Relaxed structures from a DFT study of Ru substituting for Rh at the Σ5 (310)[001] symmetric tilt grain boundary in CsCl-type RhAl

They can include metastable forms and reference structures, such as a clean host or a free molecule. Learned potentials proposed many of the starting structures, and made any amorphous part.

A periodic cell (Al78Rh77Ru), relaxed in r2SCAN with the first 24 atoms held:
156
Lattice="8.9356 0 0 0 9.419 0 0 0 25.4271" pbc="T T T"
Rh 0 4.357 0
Rh 2.979 4.357 0
Rh 5.957 4.357 0
Al 1.489 8.92 0
Al 4.468 8.92 0
Al 7.446 8.92 0
Rh 0 1.324 1.293
Rh 2.979 1.324 1.293
Rh 5.957 1.324 1.293
Al 1.489 6.071 1.302
Al 4.468 6.071 1.302
Al 7.446 6.071 1.302
Al 1.489 3.238 1.938
Al 4.468 3.238 1.938
Al 7.446 3.238 1.938
Al 1.489 3.238 23.49
Al 4.468 3.238 23.49
Al 7.446 3.238 23.49
Rh 0 1.324 24.134
Rh 2.979 1.324 24.134
Rh 5.957 1.324 24.134
Al 1.489 6.071 24.125
Al 4.468 6.071 24.125
Al 7.446 6.071 24.125
Rh 0 7.962 2.077
Rh 2.979 7.962 2.078
Rh 5.957 7.963 2.078
Al 1.489 0.448 3.058
Al 4.468 0.448 3.059
Al 7.446 0.448 3.058
Rh -0.001 5.104 3.057
Rh 2.978 5.104 3.059
Rh 5.957 5.104 3.059
Rh -0.001 2.354 4.021
Rh 2.979 2.354 4.021
Rh 5.956 2.354 4.021
Al 1.489 7.06 3.971
Al 4.467 7.059 3.974
Al 7.446 7.06 3.971
Al 1.488 4.205 4.953
Al 4.467 4.205 4.954
Al 7.446 4.205 4.953
Rh -0.001 8.937 4.954
Rh 2.978 8.937 4.957
Rh 5.957 8.937 4.957
Al 1.488 1.421 5.878
Al 4.467 1.419 5.879
Al 7.446 1.421 5.878
Rh 2.975 6.112 5.862
Rh 5.958 6.112 5.862
Rh 8.935 6.115 5.856
Rh 8.935 3.303 6.845
Al 1.488 8.001 6.84
Al 4.467 8.002 6.84
Al 7.446 8.001 6.84
Rh 2.978 3.303 6.854
Rh 5.955 3.303 6.854
Rh 2.975 0.485 7.762
Rh 5.958 0.485 7.762
Rh 8.934 0.483 7.757
Al 1.475 5.205 7.782
Al 4.466 5.21 7.765
Al 7.458 5.205 7.782
Al 4.466 2.354 8.747
Rh 2.979 7.064 8.688
Rh 5.954 7.064 8.688
Rh 8.934 7.08 8.686
Al 1.474 2.371 8.755
Al 7.459 2.371 8.755
Rh 2.991 4.306 9.655
Rh 5.942 4.306 9.655
Ru 8.934 4.307 9.665
Al 1.485 8.965 9.658
Al 4.466 8.962 9.659
Al 7.447 8.965 9.658
Rh 2.978 1.442 10.642
Rh 5.952 1.442 10.641
Rh 8.933 1.43 10.651
Al 1.478 6.156 10.754
Al 4.466 6.166 10.769
Al 7.454 6.156 10.754
Al 1.482 3.344 11.401
Al 4.466 3.34 11.412
Al 7.449 3.344 11.401
Rh 2.973 8.075 11.419
Rh 5.958 8.074 11.419
Rh 8.933 8.082 11.429
Al 1.492 0.49 12.71
Al 4.468 0.488 12.708
Al 7.444 0.49 12.71
Rh -0.001 5.055 12.716
Rh 2.981 5.061 12.719
Rh 5.954 5.061 12.719
Al 1.493 3.342 14.009
Al 4.47 3.344 14.015
Al 7.447 3.342 14.009
Rh 0.003 8.084 14.003
Rh 2.981 8.085 14.001
Rh 5.959 8.085 14.002
Al 1.492 6.172 14.65
Al 4.469 6.171 14.652
Al 7.446 6.172 14.65
Rh 0.002 1.448 14.786
Rh 2.981 1.448 14.789
Rh 5.959 1.448 14.789
Rh 0.001 4.309 15.764
Rh 2.98 4.306 15.771
Rh 5.959 4.306 15.771
Al 1.492 8.964 15.767
Al 4.47 8.963 15.767
Al 7.448 8.964 15.767
Al 1.49 2.353 16.678
Al 4.469 2.352 16.681
Al 7.448 2.353 16.678
Rh 0.002 7.062 16.734
Rh 2.98 7.06 16.734
Rh 5.959 7.06 16.734
Rh 0.001 0.478 17.666
Rh 2.98 0.477 17.667
Rh 5.958 0.477 17.667
Al 1.49 5.209 17.66
Al 4.469 5.209 17.661
Al 7.448 5.209 17.66
Rh 0.001 3.302 18.566
Rh 2.98 3.301 18.57
Rh 5.959 3.301 18.57
Al 1.491 7.995 18.587
Al 4.469 7.995 18.587
Al 7.447 7.995 18.587
Al 1.49 1.416 19.55
Al 4.468 1.416 19.551
Al 7.447 1.416 19.55
Rh 0 6.11 19.568
Rh 2.979 6.11 19.567
Rh 5.958 6.11 19.567
Al 1.49 4.202 20.476
Al 4.468 4.202 20.476
Al 7.447 4.202 20.476
Rh 0.001 8.934 20.47
Rh 2.979 8.933 20.471
Rh 5.958 8.933 20.471
Rh 0 2.352 21.402
Rh 2.978 2.351 21.404
Rh 5.957 2.351 21.404
Al 1.49 7.058 21.458
Al 4.468 7.057 21.457
Al 7.447 7.058 21.457
Al 1.489 0.448 22.369
Al 4.468 0.448 22.369
Al 7.446 0.448 22.369
Rh 0 5.103 22.369
Rh 2.979 5.103 22.369
Rh 5.957 5.103 22.369
Rh -0.001 7.962 23.349
Rh 2.978 7.962 23.349
Rh 5.957 7.962 23.349

A periodic cell (Al78Rh77Ru), relaxed in r2SCAN with the first 24 atoms held:
156
Lattice="8.9356 0 0 0 9.419 0 0 0 25.4271" pbc="T T T"
Rh 0 4.357 0
Rh 2.979 4.357 0
Rh 5.957 4.357 0
Al 1.489 8.92 0
Al 4.468 8.92 0
Al 7.446 8.92 0
Rh 0 1.324 1.293
Rh 2.979 1.324 1.293
Rh 5.957 1.324 1.293
Al 1.489 6.071 1.302
Al 4.468 6.071 1.302
Al 7.446 6.071 1.302
Al 1.489 3.238 1.938
Al 4.468 3.238 1.938
Al 7.446 3.238 1.938
Al 1.489 3.238 23.49
Al 4.468 3.238 23.49
Al 7.446 3.238 23.49
Rh 0 1.324 24.134
Rh 2.979 1.324 24.134
Rh 5.957 1.324 24.134
Al 1.489 6.071 24.125
Al 4.468 6.071 24.125
Al 7.446 6.071 24.125
Rh 0 7.962 2.078
Rh 2.979 7.962 2.078
Rh 5.957 7.962 2.078
Al 1.489 0.447 3.058
Al 4.468 0.447 3.059
Al 7.446 0.447 3.059
Rh -0.001 5.103 3.059
Rh 2.978 5.104 3.059
Rh 5.957 5.104 3.06
Rh -0.001 2.353 4.026
Rh 2.978 2.352 4.023
Rh 5.957 2.352 4.023
Al 1.489 7.059 3.97
Al 4.467 7.059 3.971
Al 7.446 7.059 3.97
Al 1.489 4.204 4.953
Al 4.467 4.204 4.952
Al 7.446 4.204 4.953
Rh -0.001 8.935 4.956
Rh 2.978 8.935 4.958
Rh 5.956 8.935 4.958
Al 1.489 1.417 5.878
Al 4.467 1.417 5.878
Al 7.445 1.417 5.878
Rh -0.001 6.112 5.86
Rh 2.978 6.112 5.862
Rh 5.956 6.112 5.862
Al 1.488 7.997 6.842
Al 4.467 7.997 6.844
Al 7.446 7.997 6.842
Rh 2.978 3.302 6.857
Rh 5.956 3.302 6.857
Rh 8.935 3.305 6.862
Rh 2.978 0.48 7.762
Rh 5.956 0.48 7.762
Rh 8.935 0.48 7.758
Al 1.488 5.212 7.768
Al 4.467 5.21 7.769
Al 7.445 5.212 7.768
Rh 2.976 7.061 8.697
Rh 5.956 7.061 8.697
Rh 8.934 7.065 8.694
Al 1.488 2.355 8.751
Al 4.466 2.354 8.752
Al 7.445 2.355 8.751
Rh 2.977 4.307 9.656
Rh 5.956 4.307 9.656
Rh 8.935 4.308 9.656
Al 1.488 8.966 9.66
Al 4.466 8.972 9.662
Al 7.444 8.966 9.66
Rh 8.934 1.439 10.633
Rh 2.973 1.457 10.647
Rh 5.958 1.457 10.647
Al 1.487 6.164 10.793
Al 4.466 6.173 10.777
Al 7.446 6.164 10.793
Al 1.474 3.354 11.423
Al 4.466 3.353 11.415
Al 7.458 3.355 11.423
Rh 2.977 8.092 11.424
Rh 5.954 8.092 11.424
Rh 8.933 8.085 11.425
Al 1.485 0.494 12.716
Al 4.468 0.498 12.715
Al 7.451 0.494 12.715
Ru -0.001 5.049 12.715
Rh 2.998 5.08 12.716
Rh 5.937 5.081 12.716
Al 1.477 3.354 14.007
Al 4.469 3.353 14.015
Al 7.461 3.354 14.007
Rh 0.002 8.083 14.001
Rh 2.982 8.09 14.002
Rh 5.959 8.09 14.002
Al 1.489 6.164 14.637
Al 7.448 6.164 14.637
Al 4.469 6.174 14.654
Rh 0.002 1.438 14.797
Rh 2.977 1.456 14.782
Rh 5.963 1.456 14.782
Rh 0.001 4.307 15.774
Rh 2.979 4.306 15.773
Rh 5.959 4.306 15.773
Al 1.492 8.964 15.768
Al 4.47 8.969 15.765
Al 7.448 8.964 15.768
Al 1.49 2.355 16.678
Al 4.469 2.354 16.678
Al 7.448 2.355 16.678
Rh 0.002 7.065 16.734
Rh 2.979 7.061 16.731
Rh 5.96 7.061 16.731
Rh 0.001 0.48 17.671
Rh 2.98 0.479 17.666
Rh 5.958 0.479 17.666
Al 1.49 5.212 17.66
Al 4.469 5.21 17.66
Al 7.447 5.212 17.66
Rh 0.001 3.304 18.566
Rh 2.98 3.302 18.57
Rh 5.958 3.302 18.57
Al 1.49 7.997 18.585
Al 4.469 7.996 18.584
Al 7.447 7.997 18.585
Al 1.49 1.417 19.55
Al 4.468 1.417 19.55
Al 7.447 1.417 19.55
Rh 0 6.112 19.569
Rh 2.979 6.112 19.567
Rh 5.957 6.112 19.567
Al 1.49 4.204 20.476
Al 4.468 4.203 20.476
Al 7.447 4.203 20.476
Rh 0.001 8.934 20.471
Rh 2.979 8.934 20.47
Rh 5.957 8.934 20.47
Rh 0 2.353 21.402
Rh 2.978 2.352 21.404
Rh 5.957 2.352 21.404
Al 1.49 7.058 21.457
Al 4.468 7.058 21.457
Al 7.446 7.058 21.457
Al 1.49 0.448 22.369
Al 4.468 0.448 22.369
Al 7.446 0.448 22.368
Rh 0 5.104 22.369
Rh 2.979 5.104 22.369
Rh 5.957 5.104 22.368
Rh -0.001 7.963 23.349
Rh 2.978 7.962 23.349
Rh 5.956 7.963 23.349

A periodic cell (Al78Rh77Ru), relaxed in r2SCAN with the first 24 atoms held:
156
Lattice="8.9356 0 0 0 9.419 0 0 0 25.4271" pbc="T T T"
Rh 0 4.357 0
Rh 2.979 4.357 0
Rh 5.957 4.357 0
Al 1.489 8.92 0
Al 4.468 8.92 0
Al 7.446 8.92 0
Rh 0 1.324 1.293
Rh 2.979 1.324 1.293
Rh 5.957 1.324 1.293
Al 1.489 6.071 1.302
Al 4.468 6.071 1.302
Al 7.446 6.071 1.302
Al 1.489 3.238 1.938
Al 4.468 3.238 1.938
Al 7.446 3.238 1.938
Al 1.489 3.238 23.49
Al 4.468 3.238 23.49
Al 7.446 3.238 23.49
Rh 0 1.324 24.134
Rh 2.979 1.324 24.134
Rh 5.957 1.324 24.134
Al 1.489 6.071 24.125
Al 4.468 6.071 24.125
Al 7.446 6.071 24.125
Rh 0 7.963 2.08
Rh 2.979 7.962 2.077
Rh 5.957 7.962 2.078
Al 1.489 0.447 3.058
Al 4.468 0.447 3.058
Al 7.446 0.447 3.059
Rh -0.001 5.103 3.057
Rh 2.978 5.104 3.059
Rh 5.956 5.104 3.059
Rh 0 2.352 4.021
Rh 2.978 2.352 4.024
Rh 5.957 2.352 4.024
Al 1.489 7.059 3.97
Al 4.467 7.058 3.97
Al 7.446 7.059 3.97
Al 1.488 4.203 4.952
Al 4.467 4.202 4.955
Al 7.446 4.203 4.952
Rh -0.001 8.936 4.958
Rh 2.978 8.934 4.954
Rh 5.956 8.934 4.954
Al 1.488 1.417 5.88
Al 4.467 1.416 5.878
Al 7.446 1.417 5.88
Rh -0.001 6.112 5.857
Rh 2.977 6.111 5.86
Rh 5.957 6.111 5.86
Al 1.487 7.998 6.842
Al 4.467 7.997 6.84
Al 7.446 7.998 6.842
Rh 2.975 3.301 6.861
Rh 5.958 3.301 6.861
Rh 8.935 3.303 6.853
Rh 2.978 0.476 7.756
Rh 5.955 0.476 7.756
Rh 8.935 0.476 7.758
Al 1.487 5.21 7.766
Al 4.467 5.21 7.768
Al 7.446 5.21 7.766
Al 4.466 2.35 8.745
Rh 2.976 7.062 8.693
Rh 5.957 7.062 8.693
Rh 8.934 7.06 8.693
Al 1.478 2.347 8.761
Al 7.455 2.346 8.761
Rh 2.978 4.308 9.659
Rh 5.955 4.308 9.658
Rh 8.934 4.316 9.652
Al 1.479 8.972 9.669
Al 4.466 8.965 9.656
Al 7.453 8.972 9.669
Rh 2.993 1.444 10.632
Rh 5.938 1.444 10.632
Ru 8.933 1.436 10.653
Al 1.49 6.167 10.77
Al 4.466 6.17 10.771
Al 7.442 6.167 10.769
Al 1.474 3.327 11.406
Al 4.466 3.338 11.41
Al 7.457 3.328 11.406
Rh 2.978 8.082 11.422
Rh 5.953 8.082 11.421
Rh 8.933 8.061 11.439
Al 1.482 0.514 12.693
Al 4.468 0.504 12.707
Al 7.454 0.514 12.693
Rh 2.976 5.054 12.71
Rh 5.958 5.054 12.71
Rh 8.935 5.075 12.719
Al 1.492 3.346 14.012
Al 4.469 3.343 14.014
Al 7.447 3.346 14.012
Rh 0.003 8.095 14.002
Rh 2.979 8.094 13.998
Rh 5.961 8.094 13.998
Al 1.49 6.178 14.648
Al 4.469 6.178 14.644
Al 7.449 6.178 14.648
Rh 0.002 1.454 14.792
Rh 2.98 1.452 14.79
Rh 5.96 1.452 14.791
Rh 0.001 4.31 15.768
Rh 2.98 4.312 15.767
Rh 5.958 4.312 15.768
Al 1.492 8.969 15.768
Al 4.47 8.966 15.766
Al 7.448 8.969 15.768
Al 1.49 2.356 16.68
Al 4.469 2.356 16.679
Al 7.449 2.356 16.68
Rh 0.002 7.064 16.734
Rh 2.98 7.064 16.731
Rh 5.959 7.064 16.731
Rh 0.001 0.479 17.67
Rh 2.98 0.48 17.667
Rh 5.958 0.48 17.668
Al 1.49 5.212 17.66
Al 4.469 5.212 17.66
Al 7.448 5.212 17.66
Rh 0.001 3.303 18.569
Rh 2.98 3.304 18.569
Rh 5.958 3.304 18.569
Al 1.49 7.998 18.586
Al 4.469 7.998 18.586
Al 7.447 7.998 18.586
Al 1.49 1.418 19.551
Al 4.468 1.418 19.551
Al 7.447 1.418 19.551
Rh 0 6.112 19.568
Rh 2.979 6.112 19.566
Rh 5.957 6.112 19.566
Al 1.49 4.204 20.476
Al 4.468 4.204 20.476
Al 7.447 4.204 20.476
Rh 0.001 8.934 20.472
Rh 2.979 8.935 20.47
Rh 5.957 8.935 20.47
Rh 0 2.353 21.404
Rh 2.978 2.353 21.404
Rh 5.957 2.353 21.404
Al 1.49 7.059 21.457
Al 4.468 7.058 21.456
Al 7.446 7.059 21.457
Al 1.49 0.449 22.369
Al 4.468 0.449 22.369
Al 7.446 0.448 22.369
Rh 0 5.104 22.369
Rh 2.979 5.105 22.369
Rh 5.957 5.105 22.369
Rh -0.001 7.962 23.349
Rh 2.978 7.963 23.348
Rh 5.956 7.963 23.348

A periodic cell (Al78Rh77Ru), relaxed in r2SCAN with the first 24 atoms held:
156
Lattice="8.9356 0 0 0 9.419 0 0 0 25.4271" pbc="T T T"
Rh 0 4.357 0
Rh 2.979 4.357 0
Rh 5.957 4.357 0
Al 1.489 8.92 0
Al 4.468 8.92 0
Al 7.446 8.92 0
Rh 0 1.324 1.293
Rh 2.979 1.324 1.293
Rh 5.957 1.324 1.293
Al 1.489 6.071 1.302
Al 4.468 6.071 1.302
Al 7.446 6.071 1.302
Al 1.489 3.238 1.938
Al 4.468 3.238 1.938
Al 7.446 3.238 1.938
Al 1.489 3.238 23.49
Al 4.468 3.238 23.49
Al 7.446 3.238 23.49
Rh 0 1.324 24.134
Rh 2.979 1.324 24.134
Rh 5.957 1.324 24.134
Al 1.489 6.071 24.125
Al 4.468 6.071 24.125
Al 7.446 6.071 24.125
Rh 0 7.963 2.076
Rh 2.979 7.963 2.077
Rh 5.957 7.963 2.078
Al 1.489 0.449 3.058
Al 4.468 0.449 3.059
Al 7.446 0.449 3.058
Rh -0.001 5.106 3.057
Rh 2.978 5.105 3.058
Rh 5.956 5.106 3.058
Rh -0.001 2.355 4.022
Rh 2.978 2.355 4.023
Rh 5.956 2.355 4.023
Al 1.489 7.062 3.969
Al 4.467 7.062 3.969
Al 7.446 7.062 3.969
Al 1.488 4.207 4.949
Al 7.446 4.207 4.949
Al 4.467 4.208 4.95
Rh -0.001 8.938 4.955
Rh 2.978 8.939 4.956
Rh 5.957 8.939 4.956
Al 1.488 1.421 5.877
Al 4.467 1.42 5.88
Al 7.446 1.421 5.877
Rh 2.978 6.117 5.858
Rh 5.956 6.117 5.858
Rh 8.935 6.116 5.856
Al 1.487 8.003 6.841
Al 4.467 8.004 6.84
Al 7.446 8.003 6.841
Rh 2.977 3.309 6.856
Rh 5.956 3.309 6.856
Rh 8.935 3.309 6.853
Rh 2.974 0.485 7.762
Rh 5.959 0.485 7.762
Rh 8.934 0.486 7.758
Al 1.488 5.218 7.764
Al 4.466 5.219 7.765
Al 7.445 5.218 7.764
Al 1.488 2.362 8.745
Al 4.466 2.365 8.743
Al 7.445 2.362 8.745
Rh 2.979 7.07 8.692
Rh 5.954 7.07 8.692
Rh 8.934 7.064 8.688
Rh 2.977 4.322 9.658
Rh 5.956 4.322 9.658
Rh 8.934 4.314 9.655
Al 1.476 8.967 9.674
Al 4.466 8.976 9.652
Al 7.456 8.967 9.674
Rh 2.98 1.463 10.633
Rh 5.951 1.462 10.633
Rh 8.934 1.468 10.629
Al 1.478 6.196 10.775
Al 4.466 6.183 10.776
Al 7.455 6.195 10.775
Al 1.488 3.356 11.41
Al 4.466 3.355 11.411
Al 7.444 3.356 11.41
Rh 2.988 8.101 11.421
Rh 5.943 8.101 11.421
Ru 8.933 8.112 11.479
Al 1.496 0.514 12.699
Al 4.468 0.498 12.71
Al 7.44 0.515 12.699
Rh -0.001 5.065 12.724
Rh 2.978 5.069 12.72
Rh 5.955 5.069 12.719
Al 1.492 3.338 14.014
Al 4.47 3.342 14.014
Al 7.447 3.338 14.014
Rh 0.003 8.085 13.996
Rh 2.981 8.079 13.998
Rh 5.961 8.079 13.998
Al 1.487 6.169 14.662
Al 4.469 6.171 14.659
Al 7.453 6.17 14.661
Rh 0.003 1.434 14.793
Rh 2.981 1.443 14.788
Rh 5.96 1.443 14.788
Rh 0.002 4.296 15.771
Rh 2.98 4.302 15.771
Rh 5.959 4.302 15.771
Al 1.495 8.956 15.771
Al 4.47 8.957 15.765
Al 7.445 8.956 15.771
Al 1.492 2.346 16.682
Al 4.469 2.348 16.681
Al 7.447 2.346 16.682
Rh 0.002 7.055 16.74
Rh 2.98 7.056 16.735
Rh 5.959 7.056 16.735
Rh 0.001 0.472 17.667
Rh 2.981 0.473 17.668
Rh 5.957 0.473 17.668
Al 1.49 5.203 17.664
Al 4.469 5.204 17.663
Al 7.448 5.203 17.664
Rh 0.002 3.296 18.571
Rh 2.98 3.297 18.571
Rh 5.959 3.297 18.571
Al 1.491 7.992 18.59
Al 4.469 7.992 18.589
Al 7.447 7.992 18.59
Al 1.49 1.412 19.552
Al 4.469 1.413 19.552
Al 7.447 1.412 19.552
Rh 0.001 6.106 19.572
Rh 2.979 6.107 19.568
Rh 5.958 6.107 19.568
Al 1.49 4.199 20.478
Al 4.468 4.199 20.478
Al 7.447 4.199 20.478
Rh 0.001 8.931 20.472
Rh 2.979 8.931 20.472
Rh 5.958 8.931 20.472
Rh 0 2.349 21.404
Rh 2.979 2.349 21.404
Rh 5.957 2.349 21.405
Al 1.49 7.056 21.459
Al 4.468 7.055 21.458
Al 7.447 7.056 21.459
Al 1.49 0.446 22.37
Al 4.468 0.446 22.37
Al 7.447 0.446 22.37
Rh 0 5.102 22.371
Rh 2.979 5.102 22.369
Rh 5.957 5.102 22.369
Rh -0.001 7.961 23.349
Rh 2.978 7.961 23.349
Rh 5.956 7.961 23.349
